Relaxed crystal structures

Fe6OF11 (Amm2), relaxed in r2SCAN+U:
{"group": "Amm2", "cell": {"a": 3.219, "b": 20.152, "c": 6.648}, "sites": [["Fe", "2a", 0, 0, 0], ["Fe", "2b", 0.5, 0, 0.4579], ["Fe", "4d", 0, 0.166, 0.4931], ["Fe", "4e", 0.5, 0.1667, 0.9916], ["O", "2a", 0, 0, 0.2966], ["F", "2a", 0, 0, 0.6836], ["F", "4d", 0, 0.1657, 0.1952], ["F", "4d", 0, 0.1688, 0.7903], ["F", "4e", 0.5, 0.0681, 0.9804], ["F", "4e", 0.5, 0.0973, 0.5005], ["F", "4e", 0.5, 0.2336, 0.4925]]}

Ag2Fe3O2F7 (P4/mmm), relaxed in r2SCAN+U:
{"group": "P4/mmm", "cell": {"a": 3.975, "c": 11.357}, "sites": [["Ag", "2h", 0.5, 0.5, 0.1738], ["Fe", "1a", 0, 0, 0], ["Fe", "2g", 0, 0, 0.3294], ["O", "2g", 0, 0, 0.1663], ["F", "1b", 0, 0, 0.5], ["F", "2f", 0, 0.5, 0], ["F", "4i", 0, 0.5, 0.3351]]}

PbFe4O2F10 (Amm2), relaxed in r2SCAN+U:
{"group": "Amm2", "cell": {"a": 7.557, "b": 7.92, "c": 7.953}, "sites": [["Pb", "2a", 0, 0, 0], ["Fe", "8f", 0.2449, 0.2512, 0.2213], ["O", "4d", 0, 0.2209, 0.2118], ["F", "4c", 0.2296, 0, 0.7244], ["F", "4c", 0.2749, 0, 0.2063], ["F", "4e", 0.5, 0.2288, 0.7179], ["F", "8f", 0.2531, 0.2422, 0.9688]]}

KFe3OF8 (P4/mmm), relaxed in r2SCAN+U:
{"group": "P4/mmm", "cell": {"a": 3.953, "c": 11.432}, "sites": [["K", "1c", 0.5, 0.5, 0], ["Fe", "2g", 0, 0, 0.1628], ["Fe", "1b", 0, 0, 0.5], ["O", "1a", 0, 0, 0], ["F", "2g", 0, 0, 0.3325], ["F", "4i", 0, 0.5, 0.1677], ["F", "2e", 0, 0.5, 0.5]]}

AgFe2OF5 (Amm2), relaxed in r2SCAN+U:
{"group": "Amm2", "cell": {"a": 7.561, "b": 7.804, "c": 7.893}, "sites": [["Ag", "2a", 0, 0, 0], ["Ag", "2b", 0.5, 0, 0.4878], ["Fe", "8f", 0.2369, 0.2466, 0.2325], ["O", "4d", 0, 0.2076, 0.2194], ["F", "4c", 0.2134, 0, 0.7583], ["F", "4c", 0.3034, 0, 0.2215], ["F", "4e", 0.5, 0.2096, 0.7308], ["F", "8f", 0.2622, 0.2297, 0.4819]]}

KFe2OF5 (P4/mmm), relaxed in r2SCAN+U:
{"group": "P4/mmm", "cell": {"a": 5.633, "c": 7.654}, "sites": [["K", "1a", 0, 0, 0], ["K", "1d", 0.5, 0.5, 0.5], ["Fe", "4i", 0, 0.5, 0.2362], ["O", "2f", 0, 0.5, 0], ["F", "2e", 0, 0.5, 0.5], ["F", "8r", 0.249, 0.249, 0.2589]]}

KFe2OF5 (Immm), relaxed in r2SCAN+U:
{"group": "Immm", "cell": {"a": 5.598, "b": 5.679, "c": 7.685}, "sites": [["K", "2a", 0, 0, 0], ["Fe", "4j", 0.5, 0, 0.2662], ["O", "2d", 0.5, 0, 0.5], ["F", "2b", 0, 0.5, 0.5], ["F", "8k", 0.25, 0.25, 0.25]]}
